Relaxed structures from a DFT study of an O vacancy in amorphous In-Ga-Zn oxide (In:Ga:Zn = 10:1:1)

They can include metastable forms and reference structures, such as a clean host or a free molecule. Learned potentials proposed many of the starting structures, and made any amorphous part.

A periodic cell (Ga6In60O104Zn6, charge +2), relaxed in HSE06:
176
Lattice="13.4252 0 0 0 13.4252 0 0 0 13.4252" pbc="T T T"
O 6.962 5.945 0.035
O 6.422 10.378 0.035
O 11.446 12.376 0.2
O 5.631 0.497 0.32
In 10.432 3.339 0.274
O 2.112 0.632 0.443
O 12.431 3.74 0.539
O 2.821 9.182 0.607
In 0.487 2.235 0.789
O 10.069 1.396 0.92
O 0.713 6.001 0.855
In 9.121 6.067 0.863
In 2.438 7.124 1.018
In 3.858 13.117 1.152
In 6.054 2.342 1.43
O 0.994 11.238 1.381
O 3.888 5.6 1.504
O 11.107 6.472 1.491
In 12.445 10.625 1.53
In 7.215 12.841 1.486
O 10.565 9.676 1.646
In 2.961 3.815 1.675
O 9.231 4.153 1.78
In 5.888 6.044 1.77
In 5.763 9.922 2.002
In 11.2 0.183 2.079
In 12.726 5.115 2.12
O 4.043 2.103 2.314
O 5.488 12.011 2.301
O 13.171 1.123 2.454
O 1.111 3.541 2.454
In 2.318 9.988 2.536
O 7.251 1.206 2.62
O 6.185 4.111 2.645
O 9.02 12.518 2.566
O 7.979 6.38 2.732
O 5.717 7.845 2.734
O 13.016 9.041 2.813
In 11.295 7.916 2.906
O 2.849 12.298 2.868
O 2.349 7.763 2.965
O 7.579 9.783 2.982
O 12.179 12.079 3.027
In 0.851 12.86 3.108
In 9.48 10.594 3.246
In 8.156 4.382 3.49
Ga 7.589 8.015 3.515
O 4.268 9.889 3.483
O 11.994 3.818 3.781
O 12.674 6.538 3.911
In 8.604 0.665 4.036
O 9.634 8.504 4.015
O 10.674 0.886 4.176
Ga 3.603 1.708 4.175
In 0.314 2.575 4.189
O 1.865 1.115 4.437
Zn 5.229 4.25 4.368
In 3.878 7.945 4.393
In 0.653 8.059 4.387
In 4.268 11.838 4.403
O 1.862 9.779 4.534
O 4.812 0.475 4.786
O 8.717 2.824 4.848
Zn 10.726 2.754 4.801
O 3.654 3.378 4.915
O 4.442 5.933 5.008
O 10.236 11.354 5.016
O 0.307 12.259 5.124
O 0.779 4.276 5.345
O 6.929 4.714 5.33
O 7.229 7.79 5.32
In 11.735 12.796 5.294
In 12.338 5.237 5.504
O 2.116 7.17 5.66
In 2.574 5.062 5.82
O 7.977 13.221 5.775
O 12.912 1.271 5.983
O 10.218 6.299 6.005
In 9.311 8.065 6.044
O 5.59 11.277 5.964
O 2.871 11.999 6.113
O 13.167 8.928 6.201
In 1.147 10.572 6.254
In 1.372 0.149 6.437
In 6.077 0.23 6.407
Ga 7.767 3.418 6.392
In 5.95 6.361 6.447
O 4.634 8.232 6.394
O 11.196 3.701 6.486
In 6.403 9.429 6.606
In 9.05 11.648 6.691
O 8.459 9.693 6.9
O 6.645 2.174 7.151
O 12.405 6.205 7.511
O 10.884 12.422 7.486
In 2.815 7.821 7.591
In 12.249 2.341 7.688
Ga 12.565 8.063 7.672
In 4.029 11.23 7.696
O 8.533 4.328 7.77
In 10.418 5.257 7.825
O 0.369 11.733 7.84
O 2.458 0.997 7.903
O 2.46 5.731 7.882
O 2.403 9.796 7.91
O 6.909 7.494 7.993
O 0.288 3.776 8.14
O 5.675 5.028 8.196
O 11.065 9.099 8.19
O 5.286 12.983 8.163
Zn 11.989 11.015 8.274
O 5.696 10.129 8.512
O 8.336 12.025 8.651
O 10.527 1.763 8.858
In 5.827 2.933 8.944
O 3.747 3.133 8.88
In 0.495 5.604 9.031
O 0.449 7.804 9.012
In 1.7 2.584 9.054
In 7.552 5.745 9.079
O 13.366 1.359 9.207
Zn 6.522 11.825 9.222
In 9.758 13.329 9.229
O 9.496 6.657 9.347
In 3.81 0.454 9.447
In 3.829 5.189 9.44
O 3.952 7.391 9.452
In 1.341 11.068 9.606
O 3.218 11.89 9.59
O 10.885 4.316 9.677
In 5.955 8.407 9.693
In 9.693 8.764 9.753
O 12.707 10.449 10.063
In 9.327 2.923 10.185
O 7.448 3.843 10.21
O 5.477 1.388 10.316
O 1.799 4.466 10.444
O 7.827 9.123 10.657
O 8.531 0.946 10.777
In 12.165 1.581 10.764
O 6.604 6.572 10.786
O 2.534 1.392 10.913
In 13.124 8.466 10.923
O 11.113 13.117 10.853
In 10.895 5.862 11.046
O 13.044 6.155 11.069
O 4.587 4.379 11.236
O 11.055 7.972 11.215
In 3.208 8.149 11.25
O 1.613 9.457 11.172
O 6.285 11.922 11.166
O 4.892 9.262 11.366
Zn 3.195 3.13 11.595
O 9.975 10.509 11.655
O 0.887 12.136 11.653
O 10.575 2.341 11.819
In 12.104 11.525 11.795
In 6.688 0.799 11.868
In 6.472 4.576 11.971
In 7.967 10.863 12.009
Ga 1.527 0.406 12.131
Zn 7.525 7.539 12.127
Ga 5.092 10.886 12.201
O 13.402 1.379 12.375
In 1.031 5.202 12.361
O 2.547 6.676 12.389
O 9.747 5.022 12.517
In 9.937 0.305 12.576
O 12.601 9.687 12.878
In 1.814 10.685 12.935
O 3.662 11.719 12.943
O 6.773 2.769 12.964
In 10.552 9.008 13.048
O 8.133 12.771 13.012
O 2.094 3.502 13.204
O 8.851 7.948 13.371

A periodic cell (Ga6In60O104Zn6, charge +2), relaxed in r2SCAN:
176
Lattice="13.4252 0 0 0 13.4252 0 0 0 13.4252" pbc="T T T"
O 6.938 5.933 0.032
O 6.407 10.499 0.088
O 11.454 12.415 0.201
O 5.628 0.476 0.294
In 10.422 3.397 0.259
O 2.064 0.619 0.45
O 12.449 3.794 0.501
O 2.823 9.184 0.598
In 0.478 2.217 0.772
O 0.673 6.042 0.84
In 9.037 6.178 0.788
O 10.034 1.46 0.934
O 11.002 6.969 1.025
In 2.434 7.119 1.012
In 3.84 13.135 1.164
In 6.058 2.327 1.401
O 0.976 11.269 1.38
O 3.869 5.587 1.522
In 12.409 10.69 1.498
In 7.201 12.798 1.466
O 10.527 9.774 1.632
In 2.983 3.778 1.696
O 9.432 4.352 1.843
In 5.865 6.053 1.778
In 5.716 9.926 2.002
In 11.154 0.211 2.09
In 12.87 5.029 2.164
O 4.036 2.028 2.288
O 5.456 12.036 2.343
O 13.142 1.154 2.458
O 1.106 3.542 2.465
In 2.275 9.996 2.539
O 7.23 1.185 2.603
O 6.207 4.099 2.628
O 9.028 12.544 2.561
O 7.944 6.419 2.704
O 5.683 7.863 2.732
In 11.27 7.969 2.807
O 13.013 9.092 2.806
O 2.83 12.292 2.875
O 2.301 7.742 2.962
O 7.526 9.832 3.032
O 12.157 12.111 3.044
In 0.835 12.877 3.096
In 9.453 10.61 3.25
In 8.187 4.432 3.476
Ga 7.558 8.045 3.512
O 4.234 9.892 3.49
O 11.97 3.798 3.761
O 12.584 6.519 3.772
In 8.573 0.68 4.037
O 9.61 8.486 3.977
O 10.658 0.888 4.192
Ga 3.602 1.69 4.17
In 0.294 2.549 4.219
Zn 5.224 4.264 4.342
O 1.863 1.103 4.436
In 0.602 8.045 4.365
In 3.809 7.975 4.427
In 4.284 11.848 4.391
O 1.886 9.723 4.561
O 4.825 0.488 4.793
Zn 10.706 2.743 4.8
O 8.702 2.835 4.821
O 3.618 3.401 4.82
O 4.411 5.941 4.99
O 10.248 11.303 5.028
O 0.314 12.236 5.115
O 0.736 4.333 5.278
O 6.914 4.732 5.311
O 7.216 7.785 5.316
In 11.731 12.773 5.282
In 12.27 5.259 5.458
O 2.042 7.16 5.681
In 2.55 5.062 5.816
O 8.006 13.232 5.801
O 10.21 6.26 5.936
O 12.919 1.265 5.961
In 9.33 8.062 6.027
O 5.618 11.301 5.962
O 2.877 11.988 6.105
O 13.115 8.925 6.168
In 1.136 10.559 6.251
In 6.085 0.202 6.421
Ga 7.75 3.424 6.367
In 5.911 6.368 6.443
O 4.588 8.244 6.421
In 1.364 0.123 6.462
O 11.176 3.687 6.469
In 6.398 9.423 6.595
In 9.052 11.626 6.694
O 8.46 9.67 6.915
O 6.638 2.172 7.128
O 12.387 6.201 7.49
O 10.894 12.424 7.478
In 2.74 7.818 7.636
In 12.247 2.334 7.67
Ga 12.557 8.062 7.662
In 4.023 11.232 7.703
O 8.524 4.319 7.755
In 10.406 5.258 7.81
O 0.36 11.763 7.829
O 2.497 0.982 7.897
O 2.461 5.706 7.891
O 2.372 9.814 7.927
O 6.892 7.503 7.978
O 0.317 3.757 8.075
O 5.663 5.029 8.191
O 11.054 9.094 8.165
O 5.309 12.972 8.197
Zn 11.983 11.008 8.261
O 5.684 10.136 8.507
O 8.345 11.972 8.665
O 10.548 1.751 8.865
In 5.833 2.928 8.931
O 3.751 3.133 8.881
In 0.489 5.574 9.011
O 0.487 7.792 8.964
In 1.711 2.565 9.053
In 7.546 5.758 9.066
O 13.386 1.319 9.169
Zn 6.538 11.791 9.247
In 9.753 13.311 9.223
O 9.496 6.666 9.327
In 3.83 0.442 9.474
In 3.831 5.19 9.469
O 3.929 7.4 9.474
O 10.915 4.295 9.649
In 1.33 11.081 9.61
O 3.233 11.873 9.624
In 5.926 8.413 9.675
In 9.708 8.815 9.79
O 12.697 10.412 10.03
In 9.323 2.926 10.175
O 7.445 3.849 10.191
O 5.479 1.41 10.341
O 1.786 4.422 10.448
O 7.79 9.146 10.611
In 12.158 1.567 10.721
O 8.541 0.946 10.754
O 6.55 6.559 10.771
O 11.107 13.098 10.848
O 2.533 1.379 10.926
In 13.15 8.439 10.915
In 10.886 5.847 11.019
O 13.054 6.138 11.034
O 11.076 7.935 11.205
O 1.624 9.448 11.157
O 6.312 11.928 11.178
O 4.574 4.364 11.276
In 3.236 8.159 11.308
O 4.937 9.265 11.421
Zn 3.193 3.105 11.612
O 10.019 10.391 11.649
O 0.85 12.129 11.629
O 10.588 2.362 11.816
In 12.025 11.454 11.783
In 6.71 0.744 11.853
In 6.488 4.546 11.971
Ga 1.503 0.385 12.121
Zn 7.442 7.569 12.073
In 8.011 10.779 12.076
Ga 5.086 10.933 12.205
O 13.393 1.397 12.344
In 1.001 5.169 12.361
O 2.542 6.64 12.385
O 9.661 5.035 12.471
In 9.949 0.34 12.58
O 12.646 9.677 12.882
In 1.771 10.68 12.927
O 3.629 11.741 12.934
O 6.869 2.743 12.961
O 8.174 12.742 13.005
In 10.619 8.782 13.142
O 2.092 3.488 13.222
O 8.647 8.132 13.342

A periodic cell (Ga6In60O104Zn6, charge +2), relaxed in HSE06:
176
Lattice="13.4252 0 0 0 13.4252 0 0 0 13.4252" pbc="T T T"
O 6.936 5.914 0.013
O 6.394 10.403 0.058
O 11.439 12.426 0.199
O 5.621 0.478 0.305
In 10.447 3.383 0.286
O 2.111 0.631 0.432
O 12.451 3.759 0.581
O 2.793 9.192 0.614
In 0.501 2.21 0.783
In 9.047 6.157 0.78
O 10.05 1.446 0.942
O 0.715 6.001 0.854
O 10.986 6.983 1.047
In 2.434 7.138 1.01
In 3.846 13.091 1.138
In 6.036 2.33 1.408
O 0.976 11.259 1.388
O 3.874 5.609 1.502
In 12.418 10.671 1.523
In 7.203 12.831 1.481
In 2.981 3.81 1.666
O 10.534 9.784 1.65
O 9.407 4.334 1.833
In 5.872 6.057 1.753
In 5.735 9.927 2.007
In 11.185 0.213 2.086
In 12.923 5.008 2.199
O 4.041 2.103 2.311
O 5.468 12.022 2.31
O 13.173 1.14 2.458
O 1.138 3.526 2.48
In 2.283 9.996 2.538
O 7.245 1.214 2.597
O 6.196 4.113 2.614
O 9.006 12.541 2.574
O 7.942 6.407 2.689
O 5.686 7.856 2.72
In 11.269 7.951 2.825
O 12.993 9.07 2.819
O 2.835 12.306 2.869
O 2.309 7.755 2.961
O 7.54 9.811 3.016
O 12.175 12.116 3.037
In 0.841 12.868 3.118
In 9.448 10.612 3.251
In 8.165 4.417 3.453
Ga 7.565 8.03 3.498
O 4.234 9.893 3.479
O 12.002 3.791 3.79
O 12.602 6.507 3.786
In 8.585 0.683 4.028
O 9.614 8.481 3.974
O 10.662 0.889 4.188
Ga 3.6 1.707 4.177
In 0.31 2.552 4.239
Zn 5.22 4.259 4.337
In 3.84 7.953 4.389
In 0.611 8.057 4.368
In 4.258 11.845 4.398
O 1.865 1.111 4.45
O 1.836 9.767 4.535
O 4.809 0.48 4.789
Zn 10.711 2.75 4.812
O 8.707 2.848 4.812
O 3.642 3.388 4.893
O 4.421 5.939 4.989
O 10.235 11.338 5.015
O 0.296 12.256 5.134
O 0.754 4.338 5.287
O 6.916 4.729 5.293
O 7.216 7.78 5.302
In 11.723 12.786 5.287
In 12.292 5.258 5.48
O 2.074 7.171 5.65
In 2.562 5.069 5.809
O 7.976 13.228 5.764
O 12.915 1.284 5.988
O 10.237 6.306 5.976
In 9.301 8.066 6.01
O 5.583 11.285 5.95
O 2.857 11.99 6.109
O 13.134 8.91 6.188
In 1.13 10.559 6.258
In 6.077 0.217 6.409
Ga 7.75 3.435 6.359
In 5.933 6.361 6.427
O 4.613 8.235 6.38
In 1.36 0.131 6.457
O 11.184 3.702 6.486
In 6.39 9.431 6.578
In 9.043 11.651 6.682
O 8.444 9.698 6.844
O 6.648 2.177 7.127
O 12.395 6.198 7.498
O 10.877 12.419 7.485
In 2.796 7.821 7.583
In 12.239 2.352 7.697
O 8.514 4.369 7.721
Ga 12.545 8.059 7.676
In 4.013 11.23 7.693
In 10.404 5.27 7.818
O 0.356 11.728 7.845
O 2.46 0.989 7.903
O 2.462 5.726 7.87
O 2.386 9.793 7.905
O 6.894 7.494 7.965
O 0.31 3.769 8.104
O 5.67 5.024 8.18
O 11.055 9.094 8.213
O 5.287 12.972 8.165
Zn 11.974 11.006 8.278
O 5.68 10.13 8.488
O 8.316 12.043 8.626
O 10.53 1.753 8.879
In 5.835 2.926 8.923
O 3.755 3.124 8.867
In 0.497 5.591 9.014
O 0.44 7.789 9.005
In 1.706 2.576 9.05
In 7.548 5.756 9.062
O 13.365 1.361 9.2
Zn 6.522 11.798 9.237
In 9.742 13.322 9.232
In 3.819 0.449 9.445
In 3.836 5.183 9.429
O 9.494 6.662 9.351
O 3.938 7.391 9.439
In 1.321 11.086 9.625
O 3.209 11.889 9.585
O 10.879 4.304 9.654
In 5.94 8.412 9.657
In 9.716 8.78 9.83
O 12.691 10.433 10.068
In 9.335 2.918 10.213
O 7.457 3.842 10.184
O 5.489 1.384 10.307
O 1.81 4.449 10.432
O 7.796 9.147 10.606
O 8.54 0.949 10.799
In 12.16 1.527 10.762
O 6.558 6.561 10.752
O 2.539 1.382 10.908
In 13.131 8.456 10.921
O 11.082 13.085 10.862
In 10.903 5.836 11.033
O 13.056 6.114 11.051
O 4.575 4.375 11.239
O 11.085 7.921 11.235
In 3.212 8.153 11.239
O 1.611 9.45 11.161
O 6.313 11.904 11.18
O 4.906 9.25 11.371
Zn 3.189 3.119 11.589
O 0.868 12.131 11.643
O 10 10.376 11.686
O 10.601 2.348 11.836
In 11.999 11.446 11.81
In 6.688 0.751 11.856
In 6.471 4.545 11.948
Ga 1.525 0.388 12.118
Zn 7.427 7.568 12.076
In 8 10.775 12.086
Ga 5.09 10.89 12.194
In 1.039 5.195 12.349
O 13.42 1.398 12.359
O 2.533 6.686 12.383
O 9.714 5.016 12.494
In 9.925 0.33 12.598
O 12.625 9.681 12.901
In 1.768 10.677 12.932
O 3.64 11.704 12.929
O 6.787 2.747 12.953
O 8.151 12.733 13.022
O 2.091 3.501 13.21
In 10.611 8.777 13.171
O 8.662 8.088 13.333

A periodic cell (Ga6In60O104Zn6, charge +2), relaxed in r2SCAN:
176
Lattice="13.4252 0 0 0 13.4252 0 0 0 13.4252" pbc="T T T"
O 11.452 12.45 0.084
O 5.792 0.318 0.187
In 10.442 3.281 0.2
O 12.424 3.874 0.355
In 0.425 2.328 0.586
O 1.859 0.404 0.684
O 9.916 1.373 0.789
In 9.116 6.031 0.811
O 0.684 6.178 0.799
O 2.993 9.174 0.835
In 2.512 7.111 1.055
In 3.924 13.193 1.134
In 6.118 2.256 1.228
O 11.099 6.609 1.43
O 0.99 11.08 1.449
In 7.267 12.748 1.425
O 3.818 5.496 1.566
In 5.821 5.964 1.632
O 4.128 1.912 1.698
In 12.424 10.524 1.691
In 3.011 3.616 1.788
O 9.361 4.157 1.784
O 10.505 9.607 1.779
In 5.602 9.897 1.914
In 11.073 0.151 1.953
In 12.731 5.182 2.007
O 12.99 1.23 2.194
O 1.039 3.608 2.323
O 5.5 12.015 2.309
O 7.262 1.159 2.535
O 6.13 4.016 2.498
O 7.866 6.288 2.615
O 5.583 7.769 2.621
O 9.018 12.419 2.558
In 0.918 13.001 2.624
In 2.307 9.981 2.737
O 2.872 12.184 2.815
O 7.474 9.674 2.857
O 12.26 12.191 2.925
O 2.286 7.641 3.094
In 11.197 7.866 3.069
O 12.918 9.026 3.084
In 8.055 4.257 3.344
In 9.318 10.474 3.325
Ga 7.505 7.919 3.419
O 11.97 3.819 3.613
O 4.324 9.887 3.594
In 0.212 2.46 3.933
In 8.523 0.598 4.017
O 10.596 0.87 4.01
O 12.632 6.472 3.989
O 1.706 0.98 4.124
O 9.422 8.263 4.105
Zn 5.18 4.146 4.232
In 4.003 7.87 4.258
O 3.468 3.364 4.39
In 4.242 11.972 4.371
Zn 10.633 2.756 4.508
In 0.619 7.996 4.558
O 8.647 2.774 4.743
O 1.974 9.592 4.772
O 4.746 0.612 4.942
O 4.356 5.841 4.949
Ga 3.223 1.635 4.991
O 10.267 11.238 4.975
O 0.197 12.113 5.14
In 11.686 12.762 5.089
O 6.819 4.629 5.231
O 6.957 7.66 5.179
O 0.776 3.92 5.36
In 12.451 5.019 5.432
In 2.514 4.957 5.619
O 12.728 1.282 5.824
O 8.004 13.136 5.782
O 1.748 6.891 6.008
O 5.47 11.41 5.953
O 2.762 12.112 6.129
O 10.895 3.761 6.205
In 8.861 7.905 6.189
Ga 7.852 3.487 6.321
O 4.499 8.131 6.346
O 13.069 8.988 6.326
In 1.081 10.604 6.321
In 1.075 0.099 6.406
In 5.853 6.248 6.435
In 6.138 9.487 6.401
O 8.15 9.792 6.406
In 6.14 0.245 6.463
O 10.686 6.988 6.552
O 2.389 1.665 6.681
In 9.126 11.536 6.709
O 6.87 2.185 7.177
In 12.12 2.531 7.412
O 8.62 4.74 7.436
Ga 11.826 8.272 7.417
O 10.909 12.513 7.385
O 12.75 4.722 7.626
In 2.709 7.871 7.601
O 2.541 4.846 7.747
In 3.963 11.371 7.693
O 7.083 7.447 7.805
In 10.617 5.369 7.944
O 0.395 11.96 7.949
O 2.35 9.882 7.988
O 10.653 9.556 8.149
O 5.682 4.907 8.169
O 5.334 12.984 8.222
Zn 12.003 11.188 8.313
In 2.026 2.868 8.358
O 5.644 10.108 8.402
O 8.415 11.95 8.669
O 0.192 1.995 8.814
O 12.331 7.211 8.819
O 10.758 1.772 8.864
O 3.915 2.385 8.938
In 5.981 2.869 8.969
In 7.649 5.765 9.033
In 0.512 5.605 9.072
In 9.87 13.311 9.135
O 4.155 7.258 9.175
Zn 6.585 11.734 9.169
In 3.901 5.156 9.41
O 1.546 7.4 9.391
O 9.523 6.714 9.489
O 3.147 12.071 9.538
In 5.977 8.411 9.605
O 10.909 4.315 9.717
In 1.359 11.076 9.697
In 4.114 0.443 9.803
In 9.791 8.847 9.948
O 12.742 10.317 9.966
O 7.64 3.841 10.082
O 5.932 1.286 10.284
In 9.493 2.889 10.304
O 1.941 4.332 10.262
In 12.411 1.542 10.476
In 13.203 8.253 10.522
O 11.4 13.026 10.623
O 8.781 0.875 10.745
O 6.565 6.515 10.69
O 7.769 9.072 10.655
In 3.058 7.984 10.918
O 4.722 4.081 11.003
In 10.958 5.876 11.085
O 13.132 6 11.085
O 6.276 11.823 11.107
O 4.699 9.248 11.163
O 1.545 9.397 11.237
O 11.216 7.946 11.337
O 2.973 1.098 11.413
Zn 3.145 3.021 11.544
O 10.01 10.362 11.636
O 0.893 12.016 11.711
O 10.877 2.256 11.761
In 12.138 11.384 11.793
In 6.942 0.638 11.879
In 6.572 4.467 11.861
Zn 7.523 7.463 12.04
In 7.959 10.745 12.023
O 0.194 1.405 12.116
Ga 5.014 10.809 12.11
Ga 1.614 0.22 12.262
In 10.112 0.264 12.422
O 9.704 4.934 12.449
In 1.131 5.22 12.39
O 2.733 6.617 12.381
O 7.056 2.693 12.852
O 3.623 11.695 12.926
O 8.288 12.634 12.945
In 1.836 10.503 13.028
O 12.585 9.759 13.105
O 2.108 3.506 13.164
In 10.662 8.86 13.181
O 8.847 7.902 13.288
O 6.957 5.871 13.351
O 6.328 10.275 13.384

A periodic cell (Ga6In60O104Zn6, charge +2), relaxed in HSE06:
176
Lattice="13.4252 0 0 0 13.4252 0 0 0 13.4252" pbc="T T T"
O 11.426 12.5 0.037
O 5.787 0.351 0.182
In 10.443 3.29 0.198
O 12.418 3.831 0.401
In 0.418 2.309 0.583
O 1.895 0.401 0.667
O 9.945 1.382 0.785
In 9.145 6.025 0.824
O 0.701 6.115 0.826
O 2.91 9.147 0.811
In 2.496 7.1 1.056
In 3.945 13.189 1.131
In 6.122 2.283 1.231
In 7.272 12.79 1.406
O 3.847 5.507 1.501
O 1.001 11.082 1.453
In 3.016 3.644 1.613
In 5.845 5.976 1.643
O 11.101 6.5 1.55
O 4.135 1.956 1.671
In 12.461 10.477 1.722
O 9.31 4.131 1.756
O 10.534 9.588 1.778
In 11.106 0.149 1.923
In 5.668 9.918 1.935
In 12.74 5.143 2.031
O 13.033 1.204 2.2
O 1.104 3.561 2.302
O 5.53 12.015 2.267
O 7.267 1.181 2.523
O 6.136 4.035 2.512
O 9.013 12.427 2.527
O 7.896 6.291 2.626
O 5.623 7.773 2.638
In 0.947 12.996 2.612
In 2.328 9.969 2.709
O 2.894 12.191 2.808
O 7.514 9.666 2.869
O 12.266 12.176 2.895
O 2.323 7.628 3.095
In 11.215 7.831 3.092
O 12.93 8.971 3.079
In 8.061 4.263 3.347
In 9.348 10.492 3.28
Ga 7.533 7.915 3.434
O 12.034 3.783 3.629
O 4.324 9.886 3.552
In 0.282 2.457 3.927
In 8.538 0.608 3.982
O 10.602 0.858 3.984
O 12.658 6.455 4.046
O 9.458 8.286 4.11
O 1.712 0.953 4.174
Zn 5.192 4.125 4.247
In 4.031 7.871 4.252
In 4.198 11.937 4.408
Zn 10.667 2.739 4.518
O 3.548 3.322 4.64
In 0.653 7.972 4.557
O 8.671 2.785 4.737
O 1.946 9.61 4.727
O 4.39 5.851 4.935
O 4.72 0.552 4.98
O 10.223 11.27 4.957
Ga 3.213 1.591 5.095
In 11.669 12.758 5.067
O 6.851 4.637 5.234
O 7.011 7.67 5.203
O 0.153 12.087 5.159
O 0.831 3.908 5.358
In 12.507 4.979 5.448
In 2.562 4.957 5.648
O 7.971 13.146 5.724
O 12.707 1.267 5.852
O 1.808 6.896 6.005
O 5.444 11.35 5.96
O 2.734 12.075 6.121
O 10.925 3.763 6.207
In 8.9 7.957 6.169
Ga 7.861 3.484 6.318
O 4.515 8.131 6.332
O 13.083 8.954 6.326
In 1.068 10.577 6.308
In 1.026 0.057 6.421
In 5.876 6.248 6.423
In 6.143 0.248 6.462
In 6.154 9.465 6.463
O 8.16 9.796 6.518
O 10.665 7.005 6.587
In 9.087 11.584 6.685
O 2.356 1.567 6.773
O 6.866 2.186 7.169
In 12.108 2.52 7.426
Ga 11.835 8.266 7.428
O 10.87 12.511 7.391
O 8.627 4.712 7.462
O 12.756 4.734 7.632
In 2.726 7.872 7.607
In 3.948 11.359 7.68
O 2.538 4.829 7.753
O 7.032 7.44 7.832
In 10.611 5.362 7.93
O 0.383 11.93 7.942
O 2.346 9.872 7.971
O 5.685 4.899 8.159
O 10.682 9.547 8.182
O 5.306 12.982 8.191
Zn 11.982 11.194 8.319
In 2.003 2.869 8.362
O 5.618 10.097 8.433
O 8.362 12.043 8.621
O 12.336 7.217 8.832
O 10.731 1.787 8.86
O 0.159 2.042 8.852
O 3.903 2.421 8.948
In 5.982 2.872 8.958
In 7.647 5.767 9.03
In 0.497 5.619 9.086
In 9.851 13.333 9.133
O 4.137 7.244 9.187
Zn 6.554 11.742 9.169
In 3.9 5.146 9.382
O 1.534 7.408 9.384
O 9.51 6.727 9.49
O 3.119 12.09 9.496
In 5.964 8.393 9.624
O 10.882 4.346 9.713
In 1.355 11.074 9.686
In 4.089 0.456 9.756
In 9.772 8.844 9.944
O 12.746 10.347 9.991
O 7.627 3.845 10.089
O 1.917 4.351 10.245
O 5.915 1.27 10.25
In 9.486 2.909 10.288
In 12.392 1.551 10.495
In 13.19 8.277 10.507
O 11.382 13.047 10.607
O 8.766 0.905 10.75
O 6.586 6.513 10.698
O 7.763 9.07 10.664
In 3.03 7.976 10.915
O 4.704 4.117 10.999
In 10.942 5.911 11.069
O 13.111 6.015 11.091
O 6.251 11.798 11.108
O 4.679 9.215 11.172
O 1.535 9.405 11.228
O 11.211 7.98 11.331
O 2.949 1.101 11.362
Zn 3.123 3.028 11.475
O 9.968 10.394 11.621
O 10.858 2.278 11.749
O 0.907 12.022 11.71
In 12.156 11.435 11.793
In 6.915 0.69 11.871
In 6.545 4.504 11.851
In 7.93 10.773 12.003
O 0.176 1.383 12.128
Zn 7.528 7.477 12.065
Ga 5.011 10.769 12.119
Ga 1.62 0.23 12.251
In 10.08 0.292 12.411
In 1.109 5.238 12.375
O 2.684 6.632 12.379
O 9.753 4.962 12.468
O 6.995 2.725 12.838
O 3.636 11.665 12.942
O 8.252 12.665 12.92
In 1.834 10.514 13.018
O 2.068 3.503 13.096
In 10.625 8.957 13.14
O 12.551 9.812 13.111
O 8.9 7.875 13.291
O 6.957 5.882 13.357
O 6.336 10.22 13.373
